Relaxed structures from a DFT study of an O vacancy holding one H in amorphous InGaZnO4 of low density (5.53 g/cm³)

They can include metastable forms and reference structures, such as a clean host or a free molecule. Learned potentials proposed many of the starting structures, and made any amorphous part.

A periodic cell (Ga24HIn24O95Zn24, charge +1), relaxed in r2SCAN:
168
Lattice="13.19 0 0 0 13.19 0 0 0 13.19" pbc="T T T"
O 1.784 3.47 0.074
Zn 8.365 7.67 0.114
In 8.052 4.75 0.15
In 11.453 4.663 0.338
O 11.359 11.8 0.269
O 5.49 1.002 0.366
Zn 12.832 7.753 0.37
Ga 3.064 7.159 0.489
O 9.664 8.954 0.599
Ga 5.664 9.39 0.554
Zn 9.458 12.651 0.611
O 9.987 1.324 0.716
O 4.492 3.956 0.684
O 0.203 0.873 0.826
O 4.535 8.024 1.149
O 7.424 3.013 1.242
O 7.663 6.404 1.511
O 0.646 11.188 1.62
Zn 11.71 1.186 1.655
O 9.821 4.657 1.71
Zn 1.401 4.279 1.776
O 2.319 6.13 1.8
O 3.279 12.578 1.799
Ga 12.044 11.347 1.948
O 12.734 4.523 2.032
O 8.799 11.54 1.999
Zn 1.416 13.034 2.005
In 6.42 1.325 2.172
O 13.101 7.761 2.242
O 6.669 9.177 2.196
In 9.159 2.71 2.44
Ga 4.205 3.904 2.482
In 9.046 9.543 2.511
In 5.957 7.093 2.597
O 6.051 12.614 3.045
O 11.555 12.799 3.041
O 2.554 3.534 3.141
Ga 1.373 7.031 3.096
O 11.173 10.167 3.082
O 11.136 2.365 3.182
O 5.13 5.303 3.212
In 9.145 5.925 3.332
Ga 4.259 12.346 3.323
O 8.16 1.146 3.358
O 5.429 2.742 3.38
O 9.809 7.86 3.443
Zn 11.717 8.304 3.485
Ga 11.934 4 3.592
O 0.852 0.702 3.686
In 8.051 12.346 3.733
Ga 6.026 9.917 3.81
O 8.354 3.971 4.094
O 4.394 10.692 4.098
Ga 6.522 4.448 4.206
O 2.26 8.25 4.182
Zn 12.245 1.04 4.269
O 7.195 6.33 4.298
O 3.751 0.563 4.384
O 7.702 10.332 4.423
O 10.908 5.229 4.455
O 0.897 5.858 4.532
Zn 11.098 11.528 4.523
O 5.404 8.316 4.556
Zn 1.625 4.059 4.741
Ga 2.061 0.926 4.95
O 13.001 3.221 4.989
Zn 3.623 9.166 5.172
In 4.804 2.103 5.32
O 12.516 8.078 5.301
O 9.364 12.041 5.417
Zn 12.174 6.134 5.595
Zn 1.276 7.548 5.635
Ga 6.514 7.351 5.715
O 5.869 3.783 5.801
O 2.533 2.553 5.902
Zn 9.035 3.84 6.045
O 12.049 11.062 6.09
O 11.711 0.984 6.192
O 1.894 12.812 6.261
O 7.947 8.249 6.452
Ga 12.252 2.77 6.633
In 8.357 10.327 6.555
In 9.762 0.446 6.67
O 8.172 5.389 6.837
O 5.035 0.831 6.942
O 8.561 2.089 6.898
O 5.441 6.622 6.976
In 11.858 9.072 6.968
O 10.785 6.815 7.13
O 3.464 9.528 7.118
O 10.778 3.706 7.182
In 0.272 11.955 7.198
Zn 6.323 4.922 7.311
O 6.623 11.161 7.319
O 13.07 5.253 7.355
Ga 8.928 6.961 7.388
O 1.334 7.543 7.488
Ga 2.04 2.862 7.708
O 10.011 9.632 7.737
In 3.358 13.018 7.709
O 0.299 2.264 7.931
Ga 11.348 5.263 8.025
O 0.323 9.993 8.109
O 2.469 4.523 8.214
Ga 2.07 9.059 8.212
Zn 5.121 10.222 8.212
Zn 6.916 12.757 8.2
O 9.03 12.627 8.323
Zn 5.237 2.082 8.444
Ga 1.313 5.948 8.418
O 3.183 1.757 8.741
Zn 4.943 7.367 8.683
O 5.522 3.929 8.814
O 1.207 12.715 8.927
In 8.294 2.265 8.969
O 3.937 11.592 9.016
O 8.892 7.373 9.181
O 6.623 1.062 9.251
O 3.196 6.748 9.402
O 5.822 8.919 9.376
O 8.272 4.239 9.49
Zn 3.91 4.907 9.549
Ga 9.942 8.968 9.501
In 0.117 1.113 9.736
O 11.201 5.276 9.835
O 11.672 8.176 9.818
O 5.922 6.253 10.082
O 1.925 9.129 10.08
Ga 6.625 4.605 10.241
O 0.753 6.404 10.189
In 9.888 12.536 10.229
In 12.971 9.815 10.288
O 11.027 10.729 10.261
O 9.223 1.335 10.517
In 7.233 7.852 10.544
Ga 3.027 1.927 10.635
Zn 9.432 5.324 10.638
In 2.599 11.675 10.588
O 1.266 2.504 10.728
Ga 12.175 6.584 10.681
O 11.689 0.465 10.85
Ga 2.243 7.357 10.913
O 8.806 9.398 10.893
O 3.892 3.504 11.029
O 3.434 0.323 11.372
O 0.661 11.387 11.399
O 8.342 6.389 11.848
H 0.866 0.587 11.85
O 6.73 3.928 11.896
In 10.383 2.118 11.964
Zn 7.502 10.615 12.107
O 8.984 11.849 12.057
O 9.794 4.104 12.236
O 3.177 6.105 12.154
In 10.486 10.126 12.311
O 12.514 9.308 12.439
Zn 12.74 12.744 12.38
O 12.048 6.365 12.499
O 6.836 8.724 12.505
O 3.171 10.899 12.461
Ga 0.667 2.163 12.609
O 12.192 2.927 12.59
Ga 3.261 4.304 12.564
O 1.793 8.16 12.74
Zn 5.798 2.721 12.914
In 1.308 10.217 13.112
In 4.333 12.539 13.144
O 5.892 11.109 13.171

A periodic cell (Ga24HIn24O95Zn24, charge +1), relaxed in HSE06:
168
Lattice="13.19 0 0 0 13.19 0 0 0 13.19" pbc="T T T"
O 1.767 3.475 0.067
Zn 8.386 7.666 0.098
In 8.045 4.749 0.151
In 11.449 4.66 0.343
O 11.363 11.78 0.272
O 5.546 0.974 0.355
Zn 12.821 7.755 0.371
Ga 3.073 7.168 0.489
Ga 5.69 9.374 0.547
O 9.67 8.969 0.582
Zn 9.461 12.627 0.61
O 9.979 1.307 0.715
O 4.468 3.909 0.68
O 0.196 0.867 0.819
O 4.562 8.009 1.135
O 7.433 3.021 1.251
O 7.674 6.401 1.502
Zn 11.7 1.176 1.649
O 0.654 11.185 1.595
O 9.824 4.655 1.716
Zn 1.405 4.309 1.764
O 2.314 6.165 1.805
O 3.299 12.606 1.797
Ga 12.058 11.345 1.948
O 12.733 4.527 2.021
O 8.804 11.533 2.021
Zn 1.42 13.035 2.003
In 6.434 1.33 2.169
O 13.097 7.774 2.244
O 6.681 9.168 2.193
In 9.159 2.717 2.446
Ga 4.212 3.89 2.479
In 9.07 9.546 2.489
In 5.976 7.084 2.581
O 11.578 12.798 3.039
O 2.556 3.569 3.137
Ga 1.367 7.056 3.103
O 11.182 10.177 3.09
O 6.058 12.639 3.058
O 11.139 2.38 3.162
O 5.166 5.286 3.168
O 8.174 1.136 3.332
In 9.145 5.929 3.32
Ga 4.27 12.353 3.319
O 5.415 2.716 3.372
O 9.801 7.864 3.414
Zn 11.714 8.31 3.488
Ga 11.928 4.016 3.577
O 0.864 0.692 3.701
In 8.043 12.346 3.734
Ga 6.025 9.901 3.798
O 8.351 3.974 4.096
O 4.403 10.69 4.071
Ga 6.528 4.452 4.199
O 2.231 8.271 4.204
Zn 12.254 1.066 4.254
O 7.194 6.33 4.289
O 3.754 0.545 4.406
O 10.907 5.253 4.423
O 7.677 10.35 4.436
O 0.884 5.872 4.521
O 5.4 8.308 4.54
Zn 11.099 11.55 4.523
Zn 1.61 4.067 4.731
Ga 2.068 0.906 4.966
O 12.985 3.241 4.984
Zn 3.616 9.183 5.167
In 4.792 2.106 5.309
O 12.488 8.089 5.326
O 9.352 12.042 5.42
Zn 12.124 6.148 5.614
Zn 1.248 7.527 5.641
Ga 6.501 7.345 5.703
O 5.84 3.789 5.775
O 2.518 2.542 5.901
Zn 9.003 3.831 6.072
O 12.059 11.115 6.106
O 11.672 1.018 6.159
O 1.917 12.806 6.289
O 7.94 8.237 6.433
In 8.332 10.303 6.537
Ga 12.233 2.776 6.622
In 9.761 0.442 6.664
O 8.133 5.38 6.848
O 5.023 0.865 6.937
O 8.569 2.074 6.928
In 11.841 9.139 6.94
O 5.427 6.639 6.97
O 10.75 6.79 7.133
O 3.458 9.546 7.124
O 10.773 3.715 7.181
In 0.319 11.925 7.215
Zn 6.272 4.925 7.298
O 13.049 5.274 7.368
Ga 8.903 6.946 7.382
O 6.654 11.152 7.373
O 1.397 7.513 7.486
Ga 2.025 2.846 7.704
O 10.003 9.639 7.723
In 3.391 13.029 7.708
O 0.28 2.261 7.921
Ga 11.332 5.261 8.038
O 0.321 9.968 8.094
O 2.439 4.506 8.216
Ga 2.077 9.041 8.213
Zn 5.115 10.229 8.246
Zn 6.989 12.739 8.255
Ga 1.297 5.937 8.424
O 9.078 12.673 8.353
Zn 5.249 2.076 8.458
O 3.169 1.75 8.742
Zn 4.951 7.357 8.703
O 5.514 3.928 8.823
O 1.174 12.723 8.938
In 8.313 2.238 8.991
O 3.908 11.607 9.025
O 8.874 7.395 9.159
O 6.635 1.06 9.262
O 3.211 6.725 9.431
O 5.818 8.917 9.397
O 8.271 4.2 9.511
Zn 3.884 4.879 9.544
Ga 9.944 8.955 9.486
In 0.107 1.125 9.729
O 11.194 5.284 9.845
O 11.665 8.177 9.842
O 5.968 6.256 10.067
O 1.902 9.097 10.07
Ga 6.628 4.599 10.241
O 0.747 6.397 10.192
In 9.927 12.541 10.248
In 12.977 9.803 10.287
O 11.048 10.734 10.261
O 9.252 1.331 10.533
In 7.247 7.852 10.54
Ga 3.004 1.93 10.633
In 2.591 11.731 10.601
O 1.246 2.503 10.721
Zn 9.431 5.28 10.656
Ga 12.173 6.582 10.691
O 11.708 0.472 10.854
Ga 2.239 7.346 10.915
O 8.828 9.393 10.884
O 3.87 3.498 11.031
O 3.452 0.344 11.377
O 0.666 11.374 11.387
O 8.356 6.379 11.845
H 0.91 0.59 11.853
O 6.714 3.947 11.907
In 10.375 2.115 11.991
O 8.998 11.838 12.047
Zn 7.505 10.615 12.089
O 3.162 6.096 12.173
O 9.788 4.089 12.263
In 10.501 10.121 12.293
O 12.527 9.307 12.433
Zn 12.748 12.736 12.378
O 12.046 6.356 12.506
O 6.858 8.723 12.493
O 3.157 10.943 12.455
Ga 0.654 2.164 12.611
O 12.179 2.925 12.598
Ga 3.249 4.297 12.565
O 1.821 8.177 12.735
Zn 5.801 2.712 12.916
In 1.317 10.218 13.093
In 4.35 12.542 13.148
O 5.882 11.09 13.153
